Relaxed surfaces of NiSb (P63/mmc)

Miller indices refer to the conventional cell with roughly a = 3.9 Å, c = 5.1 Å. A slab's termination, or an adsorbate's site, needn't be the most stable one. Unless it was free, the lattice is the bulk crystal's, which may come from another functional.

A (20-21) slab with C added as an adsorbate (1 C, 24 Ni and 24 Sb atoms), relaxed in RPBE with the first 25 atoms held:
49
Lattice="8.0136 0 0 2.0034 10.982 0 0 0 24.1566" pbc="T T F"
Sb 2.001 4.061 6.209
Sb 6.032 4.059 6.202
Ni 8.031 2.501 6.881
Ni 4.016 2.561 6.927
Sb 5.903 0.83 7.047
Sb 2.15 0.824 7.122
Sb 2.025 8.817 7.565
Sb 5.976 8.853 7.601
Ni 4.009 4.944 7.697
Ni 8.019 4.926 7.671
Ni 8.017 0.398 8.354
Ni 8.019 7.384 8.437
Ni 3.999 7.389 8.537
Sb 2 5.833 9.022
Sb 6.018 5.843 9.003
Ni 7.984 9.873 9.049
Ni 3.998 9.836 9.156
Sb 4 2.9 9.382
Sb 8.019 2.938 9.353
Ni 6.02 1.328 9.933
Ni 1.993 1.32 9.961
Sb 6.012 10.688 10.558
Ni 6.01 3.843 10.825
Ni 2.004 3.85 10.831
Sb 1.991 10.636 10.753
Sb 8.073 8.029 10.901
Sb 3.941 7.989 11.067
Ni 1.978 6.339 11.719
Ni 5.972 6.358 11.754
Sb 8.013 4.726 12.329
Sb 3.985 4.783 12.343
Sb 2.001 1.838 12.646
Sb 6.025 1.831 12.608
Ni 5.962 8.807 12.555
Ni 1.998 8.778 12.66
Ni 4.022 0.295 13.108
Ni 8.021 0.298 13.22
Ni 7.884 7.287 13.369
C 6.009 7.182 13.464
Ni 4.034 2.723 13.942
Ni 7.999 2.75 13.986
Sb 4.025 9.81 14.066
Sb 7.992 9.872 14.13
Sb 2.173 6.768 14.471
Ni 3.998 5.028 14.88
Ni 8.115 5.141 14.857
Sb 2.006 3.477 15.461
Sb 6.05 3.568 15.548
Sb 5.992 6.622 15.547

A (20-21) slab with C added as an adsorbate (1 C, 24 Ni and 24 Sb atoms), relaxed in RPBE with the first 25 atoms held:
49
Lattice="8.0136 0 0 2.0034 10.982 0 0 0 24.1566" pbc="T T F"
Sb 2.001 4.061 6.209
Sb 6.032 4.059 6.202
Ni 8.031 2.501 6.881
Ni 4.016 2.561 6.927
Sb 5.903 0.83 7.047
Sb 2.15 0.824 7.122
Sb 2.025 8.817 7.565
Sb 5.976 8.853 7.601
Ni 4.009 4.944 7.697
Ni 8.019 4.926 7.671
Ni 8.017 0.398 8.354
Ni 8.019 7.384 8.437
Ni 3.999 7.389 8.537
Sb 2 5.833 9.022
Sb 6.018 5.843 9.003
Ni 7.984 9.873 9.049
Ni 3.998 9.836 9.156
Sb 4 2.9 9.382
Sb 8.019 2.938 9.353
Ni 6.02 1.328 9.933
Ni 1.993 1.32 9.961
Sb 6.012 10.688 10.558
Ni 6.01 3.843 10.825
Ni 2.004 3.85 10.831
Sb 1.991 10.636 10.753
Sb 8.025 8.021 10.929
Sb 4.011 7.973 11.104
Ni 1.977 6.35 11.614
Ni 6.031 6.376 11.738
Sb 4.02 4.802 12.278
Sb 8.01 4.761 12.324
Ni 6.049 8.841 12.492
Sb 1.972 1.841 12.625
Sb 6.004 1.855 12.604
Ni 2.022 8.763 12.591
Ni 4.001 0.31 13.104
Ni 7.996 0.279 13.222
Ni 8.066 7.265 13.389
Ni 7.944 2.746 14.008
Ni 4.016 2.754 13.953
Sb 4.05 9.824 14.015
Sb 7.97 9.87 14.078
Sb 5.823 6.789 14.496
Ni 3.728 5.15 14.78
Ni 8.145 5.131 14.877
Sb 2.011 7.294 15.054
C 1.94 5.124 15.272
Sb 5.951 3.748 15.413
Sb 1.977 3.009 15.643

A (20-21) slab (24 Ni and 24 Sb atoms), relaxed in RPBE with the first 25 atoms held:
48
Lattice="8.0136 0 0 2.0034 10.982 0 0 0 24.1566" pbc="T T F"
Sb 2.001 4.061 6.209
Sb 6.032 4.059 6.202
Ni 8.031 2.501 6.881
Ni 4.016 2.561 6.927
Sb 5.903 0.83 7.047
Sb 2.15 0.824 7.122
Sb 2.025 8.817 7.565
Sb 5.976 8.853 7.601
Ni 4.009 4.944 7.697
Ni 8.019 4.926 7.671
Ni 8.017 0.398 8.354
Ni 8.019 7.384 8.437
Ni 3.999 7.389 8.537
Sb 2 5.833 9.022
Sb 6.018 5.843 9.003
Ni 7.984 9.873 9.049
Ni 3.998 9.836 9.156
Sb 4 2.9 9.382
Sb 8.019 2.938 9.353
Ni 6.02 1.328 9.933
Ni 1.993 1.32 9.961
Sb 6.012 10.688 10.558
Ni 6.01 3.843 10.825
Ni 2.004 3.85 10.831
Sb 1.991 10.636 10.753
Sb 8.023 8.038 10.903
Sb 4.003 7.986 11.098
Ni 1.993 6.365 11.718
Ni 6.019 6.376 11.688
Sb 4.013 4.795 12.266
Sb 8.007 4.764 12.298
Ni 6.017 8.841 12.5
Sb 6.013 1.857 12.633
Ni 2.028 8.803 12.605
Sb 1.993 1.847 12.654
Ni 4.011 0.304 13.121
Ni 8.007 0.307 13.221
Ni 8.007 7.297 13.305
Ni 4.005 2.755 13.951
Ni 8.006 2.775 13.978
Sb 4.037 9.818 14.058
Sb 7.989 9.856 14.095
Sb 5.861 6.874 14.537
Sb 2.107 6.866 14.611
Ni 3.993 5.14 14.72
Ni 7.997 5.195 14.777
Sb 1.982 3.634 15.442
Sb 6.009 3.637 15.432

A (20-21) slab with CH3 added as an adsorbate (1 C, 3 H, 24 Ni and 24 Sb atoms), relaxed in RPBE with the first 25 atoms held:
52
Lattice="8.0136 0 0 2.0034 10.982 0 0 0 24.1566" pbc="T T F"
Sb 2.001 4.061 6.209
Sb 6.032 4.059 6.202
Ni 8.031 2.501 6.881
Ni 4.016 2.561 6.927
Sb 5.903 0.83 7.047
Sb 2.15 0.824 7.122
Sb 2.025 8.817 7.565
Sb 5.976 8.853 7.601
Ni 4.009 4.944 7.697
Ni 8.019 4.926 7.671
Ni 8.017 0.398 8.354
Ni 8.019 7.384 8.437
Ni 3.999 7.389 8.537
Sb 2 5.833 9.022
Sb 6.018 5.843 9.003
Ni 7.984 9.873 9.049
Ni 3.998 9.836 9.156
Sb 4 2.9 9.382
Sb 8.019 2.938 9.353
Ni 6.02 1.328 9.933
Ni 1.993 1.32 9.961
Sb 6.012 10.688 10.558
Ni 6.01 3.843 10.825
Ni 2.004 3.85 10.831
Sb 1.991 10.636 10.753
Sb 8.018 8.037 10.906
Sb 4.007 7.979 11.099
Ni 1.986 6.37 11.696
Ni 6.018 6.356 11.723
Sb 3.998 4.796 12.257
Sb 8.022 4.761 12.294
Ni 6.021 8.841 12.486
Sb 2 1.847 12.648
Sb 6.023 1.815 12.592
Ni 2.026 8.794 12.608
Ni 4.013 0.301 13.129
Ni 8.017 0.297 13.232
Ni 7.996 7.286 13.313
Ni 4.015 2.746 13.949
Ni 8.022 2.761 13.98
Sb 4.046 9.811 14.062
Sb 7.988 9.852 14.098
Sb 2.121 6.877 14.594
Sb 5.861 6.947 14.596
Ni 3.999 5.156 14.717
Ni 8.031 5.201 14.785
Sb 2.001 3.623 15.437
Sb 6.019 3.678 15.377
C 5.976 3.007 17.481
H 5.119 2.337 17.607
H 6.914 2.483 17.692
H 5.873 3.889 18.123

A (21-30) slab (14 Ni and 14 Sb atoms), relaxed in RPBE:
28
Lattice="5.2097 0 0 0 10.601 0 0 0 23.4607" pbc="T T F"
Sb 1.396 7.918 7.445
Sb 4.001 6.098 7.907
Sb 1.396 1.809 8.673
Ni 0.057 3.95 8.747
Ni 2.736 3.95 8.747
Ni 1.396 9.899 9.052
Sb 4.001 9.844 9.174
Ni 0.098 7.583 9.735
Ni 2.694 7.583 9.735
Sb 1.396 5.374 10.365
Sb 4.001 2.998 10.707
Ni 0.129 0.759 10.94
Ni 2.663 0.759 10.94
Sb 1.396 9.052 11.566
Sb 4.001 6.849 11.895
Ni 0.058 4.541 12.521
Ni 2.734 4.541 12.521
Sb 1.396 2.302 12.754
Sb 4.001 10.527 13.096
Ni 0.089 8.318 13.726
Ni 2.703 8.318 13.726
Sb 1.396 6.057 14.286
Ni 4.001 6.003 14.408
Ni 0.131 1.35 14.713
Ni 2.661 1.35 14.713
Sb 4.001 3.491 14.788
Sb 1.396 9.803 15.554
Sb 4.001 7.984 16.016

A (21-30) slab with C added as an adsorbate (1 C, 28 Ni and 28 Sb atoms), relaxed in RPBE with the first 28 atoms held:
57
Lattice="10.4194 0 0 0 10.601 0 0 0 23.4607" pbc="T T F"
Sb 1.396 7.918 6.195
Sb 6.606 7.918 6.195
Sb 4.001 6.098 6.657
Sb 9.211 6.098 6.657
Sb 1.396 1.809 7.423
Sb 6.606 1.809 7.423
Ni 0.057 3.95 7.497
Ni 2.736 3.95 7.497
Ni 5.266 3.95 7.497
Ni 7.945 3.95 7.497
Ni 1.396 9.899 7.802
Ni 6.606 9.899 7.802
Sb 4.001 9.844 7.924
Sb 9.211 9.844 7.924
Ni 0.098 7.583 8.485
Ni 2.694 7.583 8.485
Ni 5.308 7.583 8.485
Ni 7.904 7.583 8.485
Sb 1.396 5.374 9.115
Sb 6.606 5.374 9.115
Sb 4.001 2.998 9.457
Sb 9.211 2.998 9.457
Ni 0.129 0.759 9.69
Ni 2.663 0.759 9.69
Ni 5.339 0.759 9.69
Ni 7.872 0.759 9.69
Sb 1.396 9.052 10.316
Sb 6.606 9.052 10.316
Sb 9.211 6.817 10.62
Sb 4.001 6.945 10.615
Ni 0.071 4.52 11.273
Ni 2.738 4.535 11.313
Ni 5.264 4.535 11.313
Ni 7.93 4.52 11.273
Sb 1.412 2.271 11.558
Sb 6.59 2.271 11.558
Sb 4.001 10.499 11.788
Sb 9.211 10.492 11.84
Ni 0.067 8.256 12.448
Ni 7.935 8.255 12.448
Ni 2.676 8.366 12.511
Ni 5.326 8.366 12.511
C 4.001 4.163 12.685
Ni 4.001 6.029 13.021
Ni 9.211 5.949 13.115
Sb 1.391 6.045 13.109
Sb 6.611 6.045 13.109
Ni 2.62 1.1 13.502
Ni 5.382 1.099 13.502
Ni 0.123 1.286 13.492
Ni 7.879 1.286 13.492
Sb 9.211 3.438 13.501
Sb 4.002 2.957 14.43
Sb 1.268 9.691 14.385
Sb 6.734 9.69 14.385
Sb 4.001 7.943 14.755
Sb 9.212 7.879 14.787

A (21-30) slab with C added as an adsorbate (1 C, 28 Ni and 28 Sb atoms), relaxed in RPBE with the first 28 atoms held:
57
Lattice="10.4194 0 0 0 10.601 0 0 0 23.4607" pbc="T T F"
Sb 1.396 7.918 6.195
Sb 6.606 7.918 6.195
Sb 4.001 6.098 6.657
Sb 9.211 6.098 6.657
Sb 1.396 1.809 7.423
Sb 6.606 1.809 7.423
Ni 0.057 3.95 7.497
Ni 2.736 3.95 7.497
Ni 5.266 3.95 7.497
Ni 7.945 3.95 7.497
Ni 1.396 9.899 7.802
Ni 6.606 9.899 7.802
Sb 4.001 9.844 7.924
Sb 9.211 9.844 7.924
Ni 0.098 7.583 8.485
Ni 2.694 7.583 8.485
Ni 5.308 7.583 8.485
Ni 7.904 7.583 8.485
Sb 1.396 5.374 9.115
Sb 6.606 5.374 9.115
Sb 4.001 2.998 9.457
Sb 9.211 2.998 9.457
Ni 0.129 0.759 9.69
Ni 2.663 0.759 9.69
Ni 5.339 0.759 9.69
Ni 7.872 0.759 9.69
Sb 1.396 9.052 10.316
Sb 6.606 9.052 10.316
Sb 3.98 6.867 10.628
Sb 9.231 6.867 10.628
Ni 5.276 4.537 11.226
Ni 7.935 4.537 11.226
Ni 0.055 4.557 11.274
Ni 2.737 4.557 11.274
Sb 1.396 2.33 11.463
Sb 6.606 2.287 11.502
Sb 3.926 10.519 11.877
Sb 9.286 10.519 11.877
Ni 5.293 8.369 12.439
Ni 7.919 8.369 12.439
Ni 0.086 8.228 12.526
Ni 2.706 8.228 12.526
Sb 6.606 6.095 12.926
Sb 1.396 5.952 13.116
Ni 4.061 6.011 13.102
Ni 9.151 6.011 13.102
Ni 5.31 1.355 13.458
Ni 7.902 1.355 13.458
Ni 0.108 1.462 13.521
Ni 2.684 1.462 13.522
Sb 4.094 3.563 13.506
Sb 9.118 3.563 13.506
C 1.396 0.455 14.226
Sb 6.606 9.844 14.277
Sb 4.194 7.869 14.797
Sb 9.018 7.869 14.797
Sb 1.396 9.017 14.767

A (21-30) slab (28 Ni and 28 Sb atoms), relaxed in RPBE with the first 28 atoms held:
56
Lattice="10.4194 0 0 0 10.601 0 0 0 23.4607" pbc="T T F"
Sb 1.396 7.918 6.195
Sb 6.606 7.918 6.195
Sb 4.001 6.098 6.657
Sb 9.211 6.098 6.657
Sb 1.396 1.809 7.423
Sb 6.606 1.809 7.423
Ni 0.057 3.95 7.497
Ni 2.736 3.95 7.497
Ni 5.266 3.95 7.497
Ni 7.945 3.95 7.497
Ni 1.396 9.899 7.802
Ni 6.606 9.899 7.802
Sb 4.001 9.844 7.924
Sb 9.211 9.844 7.924
Ni 0.098 7.583 8.485
Ni 2.694 7.583 8.485
Ni 5.308 7.583 8.485
Ni 7.904 7.583 8.485
Sb 1.396 5.374 9.115
Sb 6.606 5.374 9.115
Sb 4.001 2.998 9.457
Sb 9.211 2.998 9.457
Ni 0.129 0.759 9.69
Ni 2.663 0.759 9.69
Ni 5.339 0.759 9.69
Ni 7.872 0.759 9.69
Sb 1.396 9.052 10.316
Sb 6.606 9.052 10.316
Sb 4.001 6.856 10.645
Sb 9.211 6.853 10.644
Ni 0.057 4.541 11.269
Ni 2.734 4.542 11.269
Ni 5.267 4.542 11.269
Ni 7.945 4.541 11.269
Sb 1.397 2.302 11.502
Sb 6.604 2.302 11.502
Sb 9.211 10.532 11.848
Sb 4.001 10.533 11.853
Ni 0.089 8.323 12.472
Ni 2.701 8.321 12.476
Ni 5.3 8.321 12.476
Ni 7.913 8.323 12.473
Sb 1.395 6.06 13.029
Sb 6.606 6.06 13.029
Ni 4.001 6.005 13.158
Ni 9.211 6.006 13.157
Ni 0.13 1.358 13.466
Ni 2.659 1.361 13.469
Ni 5.343 1.36 13.469
Ni 7.872 1.357 13.466
Sb 4.002 3.499 13.539
Sb 9.211 3.496 13.539
Sb 1.396 9.81 14.297
Sb 6.606 9.81 14.297
Sb 4.001 7.993 14.761
Sb 9.212 7.989 14.759

A (21-30) slab with CH3 added as an adsorbate (1 C, 3 H, 28 Ni and 28 Sb atoms), relaxed in RPBE with the first 28 atoms held:
60
Lattice="10.4194 0 0 0 10.601 0 0 0 23.4607" pbc="T T F"
Sb 1.396 7.918 6.195
Sb 6.606 7.918 6.195
Sb 4.001 6.098 6.657
Sb 9.211 6.098 6.657
Sb 1.396 1.809 7.423
Sb 6.606 1.809 7.423
Ni 0.057 3.95 7.497
Ni 2.736 3.95 7.497
Ni 5.266 3.95 7.497
Ni 7.945 3.95 7.497
Ni 1.396 9.899 7.802
Ni 6.606 9.899 7.802
Sb 4.001 9.844 7.924
Sb 9.211 9.844 7.924
Ni 0.098 7.583 8.485
Ni 2.694 7.583 8.485
Ni 5.308 7.583 8.485
Ni 7.904 7.583 8.485
Sb 1.396 5.374 9.115
Sb 6.606 5.374 9.115
Sb 4.001 2.998 9.457
Sb 9.211 2.998 9.457
Ni 0.129 0.759 9.69
Ni 2.663 0.759 9.69
Ni 5.339 0.759 9.69
Ni 7.872 0.759 9.69
Sb 1.396 9.052 10.316
Sb 6.606 9.052 10.316
Sb 3.998 6.862 10.617
Sb 9.214 6.862 10.617
Ni 5.264 4.533 11.23
Ni 7.947 4.533 11.23
Ni 0.075 4.535 11.345
Ni 2.718 4.535 11.345
Sb 1.396 2.296 11.498
Sb 6.606 2.298 11.482
Sb 3.976 10.526 11.852
Sb 9.235 10.526 11.852
Ni 5.296 8.342 12.429
Ni 7.916 8.341 12.428
Ni 0.103 8.305 12.555
Ni 2.689 8.305 12.554
Sb 6.606 6.074 12.971
Ni 4.064 6.037 13.078
Ni 9.148 6.037 13.078
Sb 1.396 6.035 13.186
Ni 5.339 1.357 13.448
Ni 7.873 1.357 13.448
Ni 0.12 1.387 13.462
Ni 2.673 1.387 13.462
Sb 4.058 3.521 13.507
Sb 9.154 3.521 13.507
Sb 6.606 9.819 14.273
Sb 1.396 9.868 14.314
Sb 4.088 7.997 14.741
Sb 9.124 7.997 14.741
H 1.396 4.274 15.308
C 1.396 5.37 15.317
H 0.492 5.742 15.808
H 2.3 5.742 15.808

A (21-30) slab with CH3 added as an adsorbate (1 C, 3 H, 28 Ni and 28 Sb atoms), relaxed in RPBE with the first 28 atoms held:
60
Lattice="10.4194 0 0 0 10.601 0 0 0 23.4607" pbc="T T F"
Sb 1.396 7.918 6.195
Sb 6.606 7.918 6.195
Sb 4.001 6.098 6.657
Sb 9.211 6.098 6.657
Sb 1.396 1.809 7.423
Sb 6.606 1.809 7.423
Ni 0.057 3.95 7.497
Ni 2.736 3.95 7.497
Ni 5.266 3.95 7.497
Ni 7.945 3.95 7.497
Ni 1.396 9.899 7.802
Ni 6.606 9.899 7.802
Sb 4.001 9.844 7.924
Sb 9.211 9.844 7.924
Ni 0.098 7.583 8.485
Ni 2.694 7.583 8.485
Ni 5.308 7.583 8.485
Ni 7.904 7.583 8.485
Sb 1.396 5.374 9.115
Sb 6.606 5.374 9.115
Sb 4.001 2.998 9.457
Sb 9.211 2.998 9.457
Ni 0.129 0.759 9.69
Ni 2.663 0.759 9.69
Ni 5.339 0.759 9.69
Ni 7.872 0.759 9.69
Sb 1.396 9.052 10.316
Sb 6.606 9.052 10.316
Sb 4.002 6.848 10.634
Sb 9.209 6.848 10.634
Ni 5.276 4.553 11.238
Ni 7.934 4.553 11.237
Ni 0.054 4.52 11.275
Ni 2.737 4.52 11.275
Sb 1.396 2.283 11.527
Sb 6.604 2.291 11.5
Sb 3.935 10.562 11.903
Sb 9.274 10.56 11.902
Ni 0.083 8.28 12.439
Ni 2.709 8.279 12.439
Ni 5.294 8.359 12.475
Ni 7.917 8.358 12.477
Sb 1.395 6.029 13.03
Sb 6.604 6.094 12.994
Ni 4.004 6.016 13.147
Ni 9.206 6.017 13.148
Ni 5.339 1.339 13.478
Ni 7.868 1.339 13.476
Sb 4.122 3.527 13.464
Sb 9.086 3.527 13.461
Ni 0.165 1.455 13.651
Ni 2.622 1.454 13.653
Sb 1.397 9.675 14.261
Sb 6.605 9.809 14.313
Sb 3.998 7.974 14.762
Sb 9.214 7.975 14.762
C 1.388 2.199 15.207
H 1.388 3.291 15.291
H 0.512 1.794 15.756
H 2.258 1.793 15.765
